Relaxed structures from a DFT study of H at the Σ9 (114)[1-10] symmetric tilt grain boundary in fcc Rh

They can include metastable forms and reference structures, such as a clean host or a free molecule. Learned potentials proposed many of the starting structures, and made any amorphous part.

A slab (HRh216, net moment 4.6 μB), relaxed in r2SCAN with the first 32 atoms held:
217
Lattice="10.7498 0 0 5.3749 11.4019 0 0 0 37.09" pbc="T T F"
Rh 3.36 7.096 17.914
Rh 6.048 7.096 17.914
Rh 8.735 7.096 17.914
Rh 11.423 7.096 17.914
Rh 2.017 0.627 18.522
Rh 4.704 0.627 18.522
Rh 7.391 0.627 18.522
Rh 10.079 0.627 18.522
Rh 4.704 5.004 19.015
Rh 7.391 5.004 19.015
Rh 10.079 5.004 19.015
Rh 12.767 5.004 19.015
Rh 4.704 8.548 19.587
Rh 7.391 8.548 19.587
Rh 10.079 8.548 19.587
Rh 12.767 8.548 19.587
Rh 3.36 2.859 19.709
Rh 6.048 2.859 19.709
Rh 8.735 2.859 19.709
Rh 11.423 2.859 19.709
Rh 6.048 10.693 20.263
Rh 8.735 10.693 20.263
Rh 11.423 10.693 20.263
Rh 14.11 10.693 20.263
Rh 3.36 6.315 20.772
Rh 6.048 6.315 20.772
Rh 8.735 6.315 20.772
Rh 11.423 6.315 20.772
Rh 2.017 1.376 21.355
Rh 4.704 1.376 21.355
Rh 7.391 1.376 21.355
Rh 10.079 1.376 21.355
Rh 3.365 5.931 6.493
Rh 6.048 5.93 6.496
Rh 8.732 5.931 6.493
Rh 11.423 5.93 6.493
Rh 3.361 3.237 7.386
Rh 6.048 3.246 7.382
Rh 8.734 3.237 7.386
Rh 11.423 3.246 7.384
H 11.423 11.139 7.523
Rh 4.706 7.875 7.692
Rh 7.389 7.875 7.692
Rh 10.073 7.866 7.686
Rh 12.772 7.866 7.686
Rh 4.648 0.895 7.917
Rh 7.448 0.895 7.916
Rh 2.007 0.893 7.956
Rh 10.089 0.893 7.956
Rh 4.704 5.327 8.585
Rh 7.392 5.327 8.585
Rh 10.08 5.329 8.584
Rh 12.766 5.329 8.584
Rh 6.048 9.916 8.886
Rh 8.724 9.904 8.897
Rh 11.423 9.932 8.852
Rh 14.123 9.904 8.897
Rh 2.016 2.858 9.577
Rh 4.705 2.862 9.577
Rh 7.391 2.862 9.577
Rh 10.08 2.858 9.577
Rh 6.048 7.318 9.898
Rh 8.738 7.318 9.898
Rh 11.423 7.327 9.893
Rh 14.109 7.319 9.898
Rh 2.016 0.308 10.414
Rh 4.7 0.312 10.406
Rh 7.397 0.312 10.406
Rh 10.081 0.308 10.414
Rh 3.36 4.777 10.813
Rh 6.048 4.78 10.815
Rh 8.736 4.777 10.813
Rh 11.423 4.777 10.813
Rh 4.704 9.211 11.217
Rh 7.394 9.211 11.217
Rh 10.081 9.21 11.216
Rh 12.767 9.21 11.216
Rh 6.048 2.221 11.749
Rh 3.362 2.22 11.751
Rh 8.734 2.22 11.751
Rh 11.423 2.223 11.753
Rh 4.705 6.691 12.119
Rh 7.391 6.691 12.12
Rh 10.079 6.692 12.118
Rh 12.767 6.692 12.118
Rh 6.048 11.081 12.632
Rh 8.738 11.08 12.629
Rh 11.423 11.08 12.625
Rh 14.108 11.08 12.629
Rh 2.017 4.149 13.041
Rh 4.704 4.148 13.041
Rh 7.392 4.148 13.041
Rh 10.079 4.149 13.041
Rh 6.048 8.592 13.502
Rh 8.733 8.592 13.509
Rh 11.423 8.594 13.501
Rh 14.113 8.592 13.509
Rh 2.017 1.558 13.975
Rh 4.704 1.558 13.974
Rh 7.391 1.558 13.974
Rh 10.079 1.558 13.975
Rh 3.36 6.08 14.351
Rh 6.047 6.08 14.351
Rh 8.735 6.08 14.351
Rh 11.422 6.082 14.35
Rh 7.393 10.461 14.941
Rh 10.08 10.46 14.941
Rh 12.767 10.46 14.941
Rh 15.455 10.461 14.941
Rh 3.361 3.475 15.217
Rh 6.048 3.475 15.217
Rh 8.735 3.475 15.217
Rh 11.423 3.476 15.217
Rh 4.703 7.989 15.783
Rh 7.392 7.989 15.782
Rh 10.08 7.989 15.782
Rh 12.765 7.989 15.783
Rh 0.673 0.942 16.233
Rh 3.361 0.943 16.233
Rh 6.048 0.943 16.233
Rh 8.735 0.943 16.234
Rh 4.704 5.368 16.479
Rh 7.391 5.368 16.478
Rh 10.079 5.368 16.478
Rh 12.766 5.368 16.478
Rh 2.017 2.934 17.415
Rh 4.704 2.934 17.415
Rh 7.392 2.934 17.415
Rh 10.079 2.934 17.415
Rh 6.047 9.837 17.384
Rh 8.735 9.838 17.381
Rh 11.422 9.837 17.382
Rh 14.109 9.838 17.381
Rh 2.016 4.139 21.918
Rh 4.703 4.139 21.918
Rh 7.391 4.139 21.918
Rh 10.078 4.139 21.917
Rh 6.048 8.629 21.876
Rh 8.735 8.629 21.876
Rh 11.423 8.629 21.876
Rh 14.11 8.629 21.876
Rh 6.047 11.062 22.809
Rh 8.735 11.062 22.809
Rh 11.422 11.062 22.809
Rh 14.109 11.062 22.809
Rh 4.704 6.648 23.067
Rh 7.391 6.648 23.067
Rh 10.079 6.648 23.067
Rh 12.766 6.648 23.067
Rh 3.36 2.279 23.474
Rh 6.047 2.279 23.474
Rh 8.735 2.279 23.474
Rh 11.422 2.279 23.474
Rh 4.704 9.17 24.077
Rh 7.391 9.17 24.077
Rh 10.079 9.17 24.077
Rh 12.766 9.17 24.077
Rh 3.361 4.753 24.35
Rh 6.048 4.753 24.35
Rh 8.735 4.753 24.35
Rh 11.423 4.753 24.35
Rh 2.016 0.363 24.935
Rh 4.704 0.363 24.935
Rh 7.391 0.363 24.935
Rh 10.079 0.363 24.935
Rh 6.048 7.27 25.341
Rh 8.735 7.27 25.341
Rh 11.422 7.27 25.341
Rh 14.11 7.27 25.341
Rh 2.016 2.875 25.753
Rh 4.704 2.875 25.753
Rh 7.391 2.875 25.753
Rh 10.079 2.875 25.753
Rh 6.047 9.843 26.273
Rh 8.735 9.843 26.273
Rh 11.422 9.843 26.273
Rh 14.11 9.843 26.273
Rh 4.704 5.375 26.63
Rh 7.391 5.375 26.63
Rh 10.078 5.375 26.63
Rh 12.766 5.375 26.63
Rh 0.673 0.959 27.148
Rh 3.36 0.959 27.148
Rh 6.048 0.959 27.148
Rh 8.735 0.959 27.148
Rh 4.703 7.888 27.569
Rh 7.39 7.888 27.569
Rh 10.078 7.888 27.569
Rh 12.765 7.888 27.569
Rh 3.36 3.464 27.985
Rh 6.047 3.464 27.985
Rh 8.735 3.464 27.985
Rh 11.422 3.464 27.985
Rh 7.392 10.46 28.475
Rh 10.079 10.46 28.475
Rh 12.767 10.46 28.475
Rh 15.454 10.46 28.475
Rh 3.36 6.038 28.926
Rh 6.048 6.038 28.926
Rh 8.735 6.038 28.926
Rh 11.423 6.038 28.926
Rh 2.017 1.624 29.428
Rh 4.705 1.624 29.428
Rh 7.392 1.624 29.428
Rh 10.079 1.624 29.428
Rh 6.048 8.568 29.725
Rh 8.736 8.568 29.725
Rh 11.423 8.568 29.725
Rh 14.11 8.568 29.725
Rh 2.017 4.142 30.103
Rh 4.704 4.142 30.103
Rh 7.391 4.142 30.103
Rh 10.079 4.142 30.103
Rh 6.048 11.108 30.59
Rh 8.735 11.108 30.59
Rh 11.423 11.108 30.59
Rh 14.11 11.108 30.59

A slab (HRh216, net moment 4.2 μB), relaxed in r2SCAN with the first 32 atoms held:
217
Lattice="10.7498 0 0 5.3749 11.4019 0 0 0 37.09" pbc="T T F"
Rh 3.36 7.096 17.914
Rh 6.048 7.096 17.914
Rh 8.735 7.096 17.914
Rh 11.423 7.096 17.914
Rh 2.017 0.627 18.522
Rh 4.704 0.627 18.522
Rh 7.391 0.627 18.522
Rh 10.079 0.627 18.522
Rh 4.704 5.004 19.015
Rh 7.391 5.004 19.015
Rh 10.079 5.004 19.015
Rh 12.767 5.004 19.015
Rh 4.704 8.548 19.587
Rh 7.391 8.548 19.587
Rh 10.079 8.548 19.587
Rh 12.767 8.548 19.587
Rh 3.36 2.859 19.709
Rh 6.048 2.859 19.709
Rh 8.735 2.859 19.709
Rh 11.423 2.859 19.709
Rh 6.048 10.693 20.263
Rh 8.735 10.693 20.263
Rh 11.423 10.693 20.263
Rh 14.11 10.693 20.263
Rh 3.36 6.315 20.772
Rh 6.048 6.315 20.772
Rh 8.735 6.315 20.772
Rh 11.423 6.315 20.772
Rh 2.017 1.376 21.355
Rh 4.704 1.376 21.355
Rh 7.391 1.376 21.355
Rh 10.079 1.376 21.355
Rh 3.365 5.946 6.498
Rh 6.053 5.946 6.498
Rh 8.74 5.946 6.498
Rh 11.428 5.946 6.498
Rh 3.365 3.238 7.383
Rh 6.052 3.238 7.383
Rh 8.74 3.238 7.383
Rh 11.427 3.238 7.383
Rh 4.708 7.883 7.695
Rh 7.396 7.883 7.695
Rh 10.083 7.883 7.695
Rh 12.771 7.883 7.695
Rh 2.022 0.884 7.955
Rh 4.71 0.884 7.955
Rh 7.397 0.884 7.955
Rh 10.085 0.884 7.955
Rh 4.709 5.325 8.581
Rh 7.396 5.325 8.581
Rh 10.084 5.325 8.581
Rh 12.771 5.325 8.581
Rh 6.053 9.921 8.885
Rh 8.741 9.921 8.885
Rh 11.428 9.921 8.885
Rh 14.115 9.921 8.885
Rh 2.021 2.853 9.572
Rh 4.709 2.853 9.572
Rh 7.396 2.853 9.573
Rh 10.084 2.853 9.573
Rh 6.053 7.318 9.897
Rh 8.74 7.318 9.897
Rh 11.428 7.318 9.897
Rh 14.115 7.318 9.897
Rh 2.021 0.309 10.415
Rh 4.709 0.309 10.415
Rh 7.396 0.309 10.415
Rh 10.083 0.309 10.415
Rh 3.365 4.775 10.81
Rh 6.052 4.775 10.81
Rh 8.74 4.775 10.81
Rh 11.427 4.775 10.81
Rh 4.709 9.211 11.216
Rh 7.396 9.211 11.216
Rh 10.084 9.211 11.216
Rh 12.771 9.211 11.216
Rh 3.364 2.222 11.752
Rh 6.052 2.222 11.752
Rh 8.739 2.222 11.752
Rh 11.427 2.222 11.752
Rh 4.708 6.69 12.118
Rh 7.396 6.69 12.118
Rh 10.083 6.69 12.118
Rh 12.77 6.69 12.118
Rh 6.052 11.08 12.632
Rh 8.739 11.08 12.632
Rh 11.427 11.08 12.632
Rh 14.114 11.08 12.632
Rh 2.02 4.148 13.04
Rh 4.708 4.149 13.04
Rh 7.395 4.148 13.04
Rh 10.083 4.149 13.04
Rh 6.052 8.591 13.503
Rh 8.739 8.591 13.503
Rh 11.426 8.591 13.503
Rh 14.114 8.591 13.503
Rh 2.02 1.558 13.975
Rh 4.707 1.558 13.975
Rh 7.395 1.557 13.975
Rh 10.082 1.558 13.975
Rh 3.363 6.08 14.351
Rh 6.05 6.08 14.351
Rh 8.738 6.08 14.351
Rh 11.425 6.08 14.351
Rh 7.395 10.46 14.944
Rh 10.083 10.46 14.943
Rh 12.77 10.459 14.944
Rh 15.457 10.46 14.943
Rh 3.363 3.476 15.217
Rh 6.051 3.476 15.217
Rh 8.738 3.476 15.217
Rh 11.425 3.476 15.217
Rh 4.706 7.988 15.782
Rh 7.393 7.988 15.782
Rh 10.081 7.988 15.782
Rh 12.768 7.988 15.782
Rh 0.675 0.943 16.233
Rh 3.363 0.943 16.233
Rh 6.05 0.943 16.233
Rh 8.737 0.943 16.233
Rh 4.706 5.368 16.478
Rh 7.393 5.368 16.478
Rh 10.081 5.368 16.478
Rh 12.768 5.368 16.479
Rh 2.019 2.934 17.415
Rh 4.706 2.934 17.415
Rh 7.394 2.934 17.415
Rh 10.081 2.934 17.415
Rh 6.049 9.837 17.382
Rh 8.737 9.837 17.381
Rh 11.424 9.837 17.381
Rh 14.112 9.837 17.381
Rh 2.017 4.138 21.916
Rh 4.705 4.139 21.918
Rh 7.392 4.138 21.918
Rh 10.079 4.139 21.918
Rh 6.05 8.628 21.876
Rh 8.735 8.629 21.876
Rh 11.423 8.629 21.877
Rh 14.111 8.629 21.877
Rh 6.049 11.062 22.808
Rh 8.737 11.062 22.809
Rh 11.424 11.061 22.809
Rh 14.111 11.061 22.809
Rh 4.705 6.648 23.068
Rh 7.393 6.647 23.066
Rh 10.081 6.648 23.068
Rh 12.768 6.649 23.068
Rh 3.362 2.279 23.473
Rh 6.049 2.279 23.474
Rh 8.736 2.279 23.474
Rh 11.424 2.279 23.473
Rh 4.705 9.169 24.076
Rh 7.393 9.171 24.081
Rh 10.081 9.17 24.076
Rh 12.768 9.171 24.08
Rh 3.363 4.753 24.35
Rh 11.425 4.753 24.349
Rh 6.05 4.753 24.35
Rh 8.738 4.753 24.35
Rh 2.019 0.366 24.934
Rh 4.707 0.363 24.935
Rh 7.394 0.363 24.936
Rh 10.08 0.363 24.935
Rh 6.049 7.269 25.342
Rh 8.737 7.269 25.342
Rh 11.424 7.271 25.341
Rh 14.112 7.271 25.341
Rh 2.019 2.874 25.752
Rh 4.706 2.874 25.754
Rh 7.394 2.874 25.754
Rh 10.081 2.874 25.754
Rh 6.053 9.842 26.264
Rh 8.733 9.842 26.264
Rh 11.427 9.845 26.278
Rh 14.11 9.845 26.278
Rh 4.707 5.375 26.629
Rh 7.393 5.374 26.63
Rh 10.08 5.375 26.629
Rh 12.768 5.372 26.629
Rh 0.674 0.957 27.149
Rh 3.364 0.957 27.149
Rh 6.049 0.957 27.152
Rh 8.739 0.957 27.152
Rh 4.703 7.89 27.572
Rh 7.393 7.889 27.566
Rh 10.082 7.89 27.572
Rh 12.767 7.886 27.569
Rh 3.361 3.466 27.983
Rh 6.05 3.463 27.986
Rh 8.737 3.462 27.986
Rh 11.425 3.466 27.983
Rh 7.394 10.46 28.475
Rh 10.077 10.455 28.473
Rh 12.769 10.46 28.484
Rh 15.46 10.455 28.473
Rh 3.362 6.038 28.924
Rh 6.05 6.039 28.922
Rh 8.738 6.039 28.922
Rh 11.426 6.037 28.924
Rh 2.02 1.624 29.428
Rh 4.703 1.625 29.424
Rh 7.395 1.628 29.424
Rh 10.087 1.626 29.424
Rh 6.055 8.569 29.725
Rh 8.734 8.569 29.725
Rh 11.417 8.562 29.723
Rh 14.121 8.562 29.723
Rh 2.019 4.143 30.102
Rh 4.707 4.145 30.103
Rh 7.394 4.149 30.103
Rh 10.081 4.145 30.103
Rh 6.053 11.106 30.59
Rh 8.736 11.106 30.59
Rh 11.428 11.112 30.615
Rh 14.11 11.112 30.615
H 12.769 10.787 31.697

A slab (HRh216, net moment 4.6 μB), relaxed in r2SCAN with the first 32 atoms held:
217
Lattice="10.7498 0 0 5.3749 11.4019 0 0 0 37.09" pbc="T T F"
Rh 3.36 7.096 17.914
Rh 6.048 7.096 17.914
Rh 8.735 7.096 17.914
Rh 11.423 7.096 17.914
Rh 2.017 0.627 18.522
Rh 4.704 0.627 18.522
Rh 7.391 0.627 18.522
Rh 10.079 0.627 18.522
Rh 4.704 5.004 19.015
Rh 7.391 5.004 19.015
Rh 10.079 5.004 19.015
Rh 12.767 5.004 19.015
Rh 4.704 8.548 19.587
Rh 7.391 8.548 19.587
Rh 10.079 8.548 19.587
Rh 12.767 8.548 19.587
Rh 3.36 2.859 19.709
Rh 6.048 2.859 19.709
Rh 8.735 2.859 19.709
Rh 11.423 2.859 19.709
Rh 6.048 10.693 20.263
Rh 8.735 10.693 20.263
Rh 11.423 10.693 20.263
Rh 14.11 10.693 20.263
Rh 3.36 6.315 20.772
Rh 6.048 6.315 20.772
Rh 8.735 6.315 20.772
Rh 11.423 6.315 20.772
Rh 2.017 1.376 21.355
Rh 4.704 1.376 21.355
Rh 7.391 1.376 21.355
Rh 10.079 1.376 21.355
Rh 3.368 5.916 6.494
Rh 6.053 5.925 6.495
Rh 8.731 5.925 6.495
Rh 11.417 5.916 6.494
Rh 3.36 3.242 7.381
Rh 6.048 3.233 7.384
Rh 8.736 3.233 7.384
Rh 11.423 3.242 7.381
Rh 12.766 7.853 7.646
Rh 4.718 7.865 7.683
Rh 7.392 7.874 7.691
Rh 10.065 7.865 7.683
H 12.767 9.714 7.665
Rh 4.693 0.901 7.948
Rh 10.091 0.901 7.948
Rh 2.017 0.889 7.953
Rh 7.392 0.912 7.95
Rh 4.705 5.326 8.587
Rh 7.392 5.326 8.588
Rh 10.079 5.326 8.587
Rh 12.767 5.317 8.587
Rh 6.051 9.915 8.888
Rh 8.733 9.914 8.889
Rh 11.396 9.943 8.867
Rh 14.138 9.943 8.868
Rh 2.017 2.849 9.577
Rh 4.703 2.856 9.577
Rh 7.392 2.864 9.578
Rh 10.082 2.857 9.577
Rh 6.047 7.318 9.897
Rh 8.738 7.318 9.898
Rh 11.426 7.318 9.89
Rh 14.108 7.318 9.89
Rh 2.017 0.308 10.413
Rh 4.705 0.307 10.409
Rh 7.392 0.317 10.417
Rh 10.079 0.307 10.409
Rh 3.36 4.776 10.813
Rh 6.047 4.777 10.815
Rh 8.737 4.778 10.815
Rh 11.424 4.776 10.813
Rh 4.704 9.209 11.214
Rh 7.393 9.209 11.216
Rh 10.081 9.209 11.215
Rh 12.767 9.211 11.212
Rh 3.36 2.222 11.754
Rh 6.048 2.222 11.752
Rh 8.736 2.222 11.752
Rh 11.424 2.222 11.754
Rh 4.703 6.694 12.118
Rh 7.392 6.691 12.121
Rh 10.081 6.694 12.118
Rh 12.767 6.694 12.117
Rh 6.047 11.079 12.631
Rh 8.736 11.079 12.63
Rh 11.423 11.08 12.63
Rh 14.11 11.079 12.63
Rh 4.704 4.149 13.041
Rh 7.392 4.148 13.042
Rh 10.08 4.148 13.041
Rh 2.017 4.151 13.042
Rh 6.05 8.592 13.507
Rh 8.734 8.592 13.507
Rh 11.423 8.593 13.502
Rh 14.111 8.593 13.502
Rh 2.017 1.557 13.975
Rh 4.704 1.557 13.975
Rh 7.392 1.557 13.975
Rh 10.079 1.557 13.975
Rh 8.736 6.08 14.35
Rh 3.36 6.082 14.351
Rh 6.046 6.08 14.35
Rh 11.423 6.082 14.351
Rh 7.393 10.461 14.943
Rh 10.08 10.46 14.943
Rh 12.767 10.46 14.943
Rh 15.455 10.46 14.943
Rh 3.361 3.476 15.218
Rh 6.048 3.475 15.218
Rh 8.736 3.475 15.218
Rh 11.423 3.476 15.218
Rh 4.702 7.989 15.782
Rh 7.391 7.987 15.78
Rh 10.08 7.989 15.782
Rh 12.766 7.989 15.783
Rh 0.673 0.943 16.234
Rh 3.361 0.943 16.234
Rh 6.048 0.943 16.233
Rh 8.735 0.943 16.234
Rh 4.704 5.369 16.478
Rh 7.391 5.368 16.478
Rh 10.079 5.369 16.478
Rh 12.766 5.369 16.478
Rh 2.017 2.935 17.415
Rh 4.705 2.934 17.415
Rh 7.392 2.934 17.415
Rh 10.079 2.934 17.415
Rh 6.047 9.837 17.382
Rh 8.735 9.837 17.382
Rh 11.422 9.837 17.382
Rh 14.109 9.837 17.382
Rh 2.016 4.139 21.918
Rh 4.703 4.139 21.918
Rh 7.391 4.139 21.918
Rh 10.078 4.139 21.918
Rh 6.048 8.629 21.876
Rh 8.735 8.629 21.876
Rh 11.423 8.629 21.876
Rh 14.11 8.629 21.876
Rh 6.047 11.062 22.809
Rh 8.735 11.062 22.809
Rh 11.422 11.061 22.809
Rh 14.109 11.062 22.809
Rh 4.704 6.648 23.067
Rh 7.391 6.648 23.067
Rh 10.079 6.648 23.067
Rh 12.766 6.648 23.067
Rh 3.36 2.279 23.474
Rh 6.047 2.279 23.474
Rh 8.735 2.279 23.474
Rh 11.422 2.279 23.474
Rh 4.704 9.17 24.077
Rh 7.391 9.17 24.077
Rh 10.079 9.17 24.077
Rh 12.766 9.17 24.077
Rh 3.361 4.753 24.35
Rh 6.048 4.753 24.35
Rh 8.735 4.753 24.35
Rh 11.423 4.753 24.35
Rh 2.016 0.363 24.935
Rh 4.704 0.363 24.935
Rh 7.391 0.363 24.935
Rh 10.079 0.363 24.935
Rh 6.048 7.27 25.341
Rh 8.735 7.27 25.341
Rh 11.422 7.27 25.341
Rh 14.11 7.27 25.341
Rh 2.016 2.875 25.753
Rh 4.704 2.875 25.753
Rh 7.391 2.875 25.753
Rh 10.079 2.875 25.753
Rh 6.047 9.843 26.273
Rh 8.735 9.843 26.273
Rh 11.422 9.843 26.273
Rh 14.11 9.843 26.273
Rh 4.704 5.375 26.63
Rh 7.391 5.375 26.63
Rh 10.078 5.375 26.63
Rh 12.766 5.375 26.63
Rh 0.673 0.959 27.149
Rh 3.36 0.959 27.149
Rh 6.048 0.959 27.149
Rh 8.735 0.959 27.149
Rh 4.703 7.888 27.569
Rh 7.39 7.888 27.569
Rh 10.078 7.888 27.569
Rh 12.765 7.888 27.569
Rh 3.36 3.464 27.985
Rh 6.047 3.464 27.985
Rh 8.735 3.464 27.985
Rh 11.422 3.464 27.985
Rh 7.392 10.46 28.475
Rh 10.079 10.46 28.475
Rh 12.767 10.46 28.475
Rh 15.454 10.46 28.475
Rh 3.36 6.038 28.926
Rh 6.048 6.038 28.926
Rh 8.735 6.038 28.926
Rh 11.423 6.038 28.926
Rh 2.017 1.624 29.428
Rh 4.705 1.624 29.428
Rh 7.392 1.624 29.428
Rh 10.079 1.624 29.428
Rh 6.048 8.568 29.725
Rh 8.736 8.568 29.725
Rh 11.423 8.568 29.725
Rh 14.11 8.568 29.725
Rh 2.017 4.142 30.103
Rh 4.704 4.142 30.103
Rh 7.391 4.142 30.103
Rh 10.079 4.142 30.103
Rh 6.048 11.108 30.59
Rh 8.735 11.108 30.59
Rh 11.423 11.108 30.59
Rh 14.11 11.108 30.59

A slab (HRh216, net moment 3.3 μB), relaxed in r2SCAN with the first 32 atoms held:
217
Lattice="10.7498 0 0 5.3749 11.4019 0 0 0 37.09" pbc="T T F"
Rh 3.36 7.096 17.914
Rh 6.048 7.096 17.914
Rh 8.735 7.096 17.914
Rh 11.423 7.096 17.914
Rh 2.017 0.627 18.522
Rh 4.704 0.627 18.522
Rh 7.391 0.627 18.522
Rh 10.079 0.627 18.522
Rh 4.704 5.004 19.015
Rh 7.391 5.004 19.015
Rh 10.079 5.004 19.015
Rh 12.767 5.004 19.015
Rh 4.704 8.548 19.587
Rh 7.391 8.548 19.587
Rh 10.079 8.548 19.587
Rh 12.767 8.548 19.587
Rh 3.36 2.859 19.709
Rh 6.048 2.859 19.709
Rh 8.735 2.859 19.709
Rh 11.423 2.859 19.709
Rh 6.048 10.693 20.263
Rh 8.735 10.693 20.263
Rh 11.423 10.693 20.263
Rh 14.11 10.693 20.263
Rh 3.36 6.315 20.772
Rh 6.048 6.315 20.772
Rh 8.735 6.315 20.772
Rh 11.423 6.315 20.772
Rh 2.017 1.376 21.355
Rh 4.704 1.376 21.355
Rh 7.391 1.376 21.355
Rh 10.079 1.376 21.355
H 12.766 5.69 5.376
Rh 3.353 5.958 6.478
Rh 6.051 5.951 6.499
Rh 8.733 5.951 6.498
Rh 11.43 5.959 6.478
Rh 3.369 3.233 7.385
Rh 6.05 3.239 7.383
Rh 8.734 3.238 7.383
Rh 11.414 3.233 7.384
Rh 4.708 7.891 7.696
Rh 7.391 7.887 7.696
Rh 10.075 7.891 7.696
Rh 12.766 7.898 7.696
Rh 2.019 0.882 7.957
Rh 4.708 0.884 7.956
Rh 7.394 0.882 7.957
Rh 10.079 0.885 7.956
Rh 4.71 5.319 8.581
Rh 7.392 5.325 8.58
Rh 10.073 5.319 8.581
Rh 12.767 5.326 8.572
Rh 6.051 9.926 8.891
Rh 8.733 9.926 8.891
Rh 11.423 9.922 8.883
Rh 14.111 9.922 8.882
Rh 2.017 2.854 9.571
Rh 4.703 2.856 9.571
Rh 7.392 2.855 9.574
Rh 10.081 2.856 9.571
Rh 6.047 7.317 9.896
Rh 8.738 7.317 9.896
Rh 11.422 7.319 9.892
Rh 14.112 7.319 9.892
Rh 2.016 0.311 10.416
Rh 4.705 0.311 10.417
Rh 7.391 0.31 10.416
Rh 10.078 0.311 10.417
Rh 3.36 4.779 10.803
Rh 6.051 4.774 10.82
Rh 8.732 4.774 10.82
Rh 11.423 4.779 10.803
Rh 4.705 9.211 11.216
Rh 7.392 9.211 11.217
Rh 10.08 9.211 11.216
Rh 12.767 9.212 11.215
Rh 3.361 2.225 11.751
Rh 6.047 2.222 11.752
Rh 8.736 2.222 11.752
Rh 11.423 2.225 11.751
Rh 4.703 6.691 12.118
Rh 7.392 6.694 12.118
Rh 10.08 6.691 12.118
Rh 12.767 6.692 12.116
Rh 6.047 11.081 12.633
Rh 8.735 11.081 12.633
Rh 11.423 11.081 12.632
Rh 14.11 11.081 12.632
Rh 2.017 4.151 13.036
Rh 4.703 4.15 13.041
Rh 7.392 4.152 13.037
Rh 10.08 4.15 13.041
Rh 6.048 8.593 13.502
Rh 8.736 8.593 13.503
Rh 11.423 8.592 13.503
Rh 14.11 8.592 13.503
Rh 2.016 1.559 13.973
Rh 4.703 1.559 13.974
Rh 7.391 1.557 13.977
Rh 10.079 1.559 13.974
Rh 3.359 6.081 14.35
Rh 6.046 6.082 14.351
Rh 8.736 6.082 14.351
Rh 11.423 6.081 14.35
Rh 7.392 10.461 14.944
Rh 10.08 10.461 14.944
Rh 12.767 10.46 14.944
Rh 15.454 10.46 14.944
Rh 3.361 3.477 15.216
Rh 6.048 3.477 15.216
Rh 8.735 3.477 15.216
Rh 11.422 3.477 15.216
Rh 4.704 7.989 15.783
Rh 7.391 7.989 15.782
Rh 10.079 7.989 15.782
Rh 12.766 7.989 15.782
Rh 0.673 0.945 16.233
Rh 3.36 0.945 16.233
Rh 6.048 0.943 16.234
Rh 8.736 0.944 16.234
Rh 4.703 5.369 16.478
Rh 7.391 5.369 16.478
Rh 10.079 5.369 16.478
Rh 12.766 5.369 16.477
Rh 2.017 2.935 17.415
Rh 4.704 2.935 17.416
Rh 7.392 2.935 17.413
Rh 10.08 2.935 17.416
Rh 6.047 9.838 17.381
Rh 8.735 9.838 17.381
Rh 11.422 9.837 17.382
Rh 14.11 9.837 17.383
Rh 2.016 4.138 21.916
Rh 4.703 4.139 21.919
Rh 7.391 4.138 21.916
Rh 10.078 4.139 21.919
Rh 6.048 8.629 21.876
Rh 8.735 8.629 21.876
Rh 11.423 8.629 21.876
Rh 14.11 8.629 21.876
Rh 6.047 11.062 22.809
Rh 8.735 11.061 22.809
Rh 11.422 11.061 22.809
Rh 14.109 11.061 22.809
Rh 4.704 6.648 23.067
Rh 7.391 6.648 23.067
Rh 10.079 6.648 23.067
Rh 12.766 6.647 23.068
Rh 3.36 2.279 23.474
Rh 6.048 2.279 23.474
Rh 8.735 2.279 23.474
Rh 11.422 2.279 23.474
Rh 4.704 9.169 24.077
Rh 7.391 9.169 24.077
Rh 10.079 9.169 24.077
Rh 12.766 9.169 24.077
Rh 3.361 4.753 24.351
Rh 6.048 4.753 24.351
Rh 8.735 4.753 24.351
Rh 11.423 4.753 24.351
Rh 2.017 0.362 24.935
Rh 4.704 0.363 24.935
Rh 7.391 0.362 24.935
Rh 10.079 0.363 24.935
Rh 6.048 7.27 25.341
Rh 8.735 7.27 25.341
Rh 11.422 7.27 25.341
Rh 14.11 7.27 25.341
Rh 2.016 2.875 25.753
Rh 4.704 2.875 25.753
Rh 7.391 2.875 25.753
Rh 10.079 2.875 25.753
Rh 6.048 9.843 26.274
Rh 8.735 9.843 26.273
Rh 11.422 9.842 26.273
Rh 14.11 9.843 26.273
Rh 4.704 5.375 26.631
Rh 7.391 5.375 26.631
Rh 10.079 5.375 26.631
Rh 12.766 5.375 26.631
Rh 0.673 0.958 27.149
Rh 3.36 0.958 27.149
Rh 6.048 0.958 27.149
Rh 8.735 0.958 27.149
Rh 4.703 7.887 27.57
Rh 7.39 7.887 27.57
Rh 10.078 7.887 27.57
Rh 12.765 7.887 27.57
Rh 3.36 3.464 27.985
Rh 6.047 3.464 27.985
Rh 8.735 3.464 27.985
Rh 11.422 3.464 27.985
Rh 7.392 10.46 28.475
Rh 10.079 10.46 28.475
Rh 12.767 10.46 28.475
Rh 15.454 10.46 28.475
Rh 3.36 6.037 28.926
Rh 6.048 6.037 28.926
Rh 8.735 6.037 28.926
Rh 11.423 6.037 28.926
Rh 2.017 1.623 29.429
Rh 4.705 1.623 29.428
Rh 7.392 1.623 29.429
Rh 10.08 1.623 29.428
Rh 6.048 8.568 29.726
Rh 8.736 8.568 29.726
Rh 11.423 8.568 29.726
Rh 14.11 8.568 29.726
Rh 2.017 4.142 30.103
Rh 4.704 4.142 30.103
Rh 7.391 4.142 30.103
Rh 10.079 4.142 30.103
Rh 6.048 11.107 30.591
Rh 8.735 11.107 30.591
Rh 11.423 11.107 30.591
Rh 14.11 11.107 30.591
